Relaxed structures: R3m BaTiO3(11-20) on R-3m SmSI(0001)

4 cells of BaTiO3(11-20) on 5 of SmSI(0001), with [1-10-1] along [10-10]; the film is strained by +0.6% and −1.4% in the plane and +1.0% along its normal. The learned potential PET-MAD placed the film on the substrate, for up to three pairs of terminations. DFT then relaxed up to 6 Å on each side of the interface, with the rest of the substrate held and the rest of the film rigid, and the same atoms of each slab alone.

The strained slab of R3m BaTiO3(11-20) alone (28 Ba, 84 O and 28 Ti atoms), relaxed in r2SCAN+rVV10:
140
Lattice="0 7.8925 0 -11.3918 -3.9462 0 0 0 33.6" pbc="T T F"
O -8.54 0.65 7.09
O -2.845 0.65 7.09
O -8.54 4.596 7.09
O -2.845 4.596 7.09
Ba -9.937 -1.326 8.156
O -6.923 -1.322 8.241
Ba -4.241 -1.326 8.155
Ba -9.937 2.62 8.156
O -6.923 2.625 8.241
Ba -4.241 2.62 8.155
O -1.227 2.625 8.241
O -1.227 6.571 8.241
Ti -7.317 0.649 8.32
Ti -1.622 0.649 8.32
Ti -7.317 4.595 8.32
Ti -1.622 4.595 8.32
O -11.208 -3.293 9.625
O -11.208 0.653 9.625
O -5.512 0.654 9.624
O -5.512 4.6 9.624
O -8.431 0.654 9.747
O -2.735 0.656 9.748
O -8.431 4.601 9.747
O -2.735 4.602 9.748
Ti -10.041 -3.327 11.075
O -9.875 -1.308 11.077
Ba -7.088 -1.334 11.121
O -4.179 -1.305 11.077
Ti -10.041 0.619 11.075
Ti -4.345 0.614 11.074
O -9.875 2.638 11.077
Ba -7.089 2.612 11.121
O -4.179 2.641 11.077
Ba -1.392 2.613 11.121
Ti -4.345 4.561 11.074
Ba -1.392 6.559 11.121
O -11.296 -3.286 12.463
O -11.296 0.66 12.463
O -5.6 0.66 12.463
O -5.6 4.607 12.463
O -8.44 0.658 12.568
O -2.744 0.659 12.568
O -8.439 4.604 12.568
O -2.744 4.605 12.568
Ba -9.954 -1.344 13.944
O -7.005 -1.284 13.946
Ba -4.258 -1.344 13.944
Ti -7.192 0.587 13.945
Ti -1.496 0.587 13.945
Ba -9.954 2.602 13.944
Ba -4.258 2.602 13.944
O -7.005 2.662 13.946
O -1.31 2.662 13.946
Ti -7.192 4.533 13.945
Ti -1.496 4.533 13.945
O -1.31 6.608 13.946
O -8.424 0.674 15.344
O -2.728 0.674 15.344
O -8.424 4.62 15.344
O -2.728 4.62 15.344
O -11.272 -3.274 15.404
O -11.272 0.672 15.404
O -5.576 0.672 15.404
O -5.576 4.618 15.404
Ti -10.04 -3.359 16.8
O -9.853 -1.284 16.801
Ba -7.106 -1.344 16.799
O -4.157 -1.284 16.801
Ti -10.04 0.587 16.8
Ti -4.344 0.587 16.8
Ba -7.106 2.602 16.799
Ba -1.411 2.602 16.799
O -9.853 2.662 16.801
O -4.157 2.662 16.801
Ti -4.344 4.533 16.8
Ba -1.411 6.549 16.799
O -11.272 -3.272 18.199
O -11.272 0.674 18.199
O -5.576 0.674 18.199
O -5.576 4.62 18.199
O -8.424 0.672 18.258
O -2.728 0.672 18.258
O -8.424 4.618 18.258
O -2.728 4.618 18.258
Ba -9.954 -1.344 19.653
O -7.005 -1.284 19.656
Ba -4.258 -1.344 19.653
Ti -7.192 0.587 19.655
Ti -1.496 0.587 19.655
Ba -9.954 2.602 19.653
Ba -4.258 2.602 19.653
O -7.005 2.662 19.656
O -1.31 2.662 19.656
Ti -7.192 4.533 19.655
Ti -1.496 4.533 19.655
O -1.31 6.608 19.656
O -11.272 -3.274 21.113
O -11.272 0.672 21.113
O -8.424 0.674 21.054
O -5.576 0.672 21.113
O -2.728 0.674 21.054
O -8.424 4.62 21.054
O -5.576 4.618 21.113
O -2.728 4.62 21.054
Ti -10.039 -3.331 22.531
O -9.872 -1.291 22.521
Ba -7.088 -1.329 22.469
O -4.176 -1.291 22.521
Ti -10.039 0.615 22.531
Ti -4.343 0.615 22.531
Ba -7.088 2.618 22.469
Ba -1.392 2.618 22.469
O -9.872 2.655 22.521
O -4.176 2.655 22.521
Ti -4.343 4.562 22.531
Ba -1.392 6.564 22.469
O -8.434 0.665 23.859
O -2.738 0.665 23.859
O -8.434 4.611 23.859
O -2.738 4.611 23.859
O -11.206 -3.281 23.975
O -11.206 0.665 23.975
O -5.51 0.665 23.975
O -5.51 4.611 23.975
Ti -7.311 0.659 25.274
Ti -1.615 0.659 25.274
Ti -7.311 4.605 25.274
Ti -1.615 4.605 25.274
O -6.914 -1.309 25.362
O -6.914 2.637 25.362
O -1.218 2.637 25.362
O -1.218 6.583 25.362
Ba -9.935 -1.316 25.47
Ba -4.239 -1.316 25.47
Ba -9.935 2.63 25.47
Ba -4.239 2.63 25.47
O -8.516 0.661 26.523
O -2.82 0.661 26.523
O -8.516 4.607 26.523
O -2.82 4.607 26.523
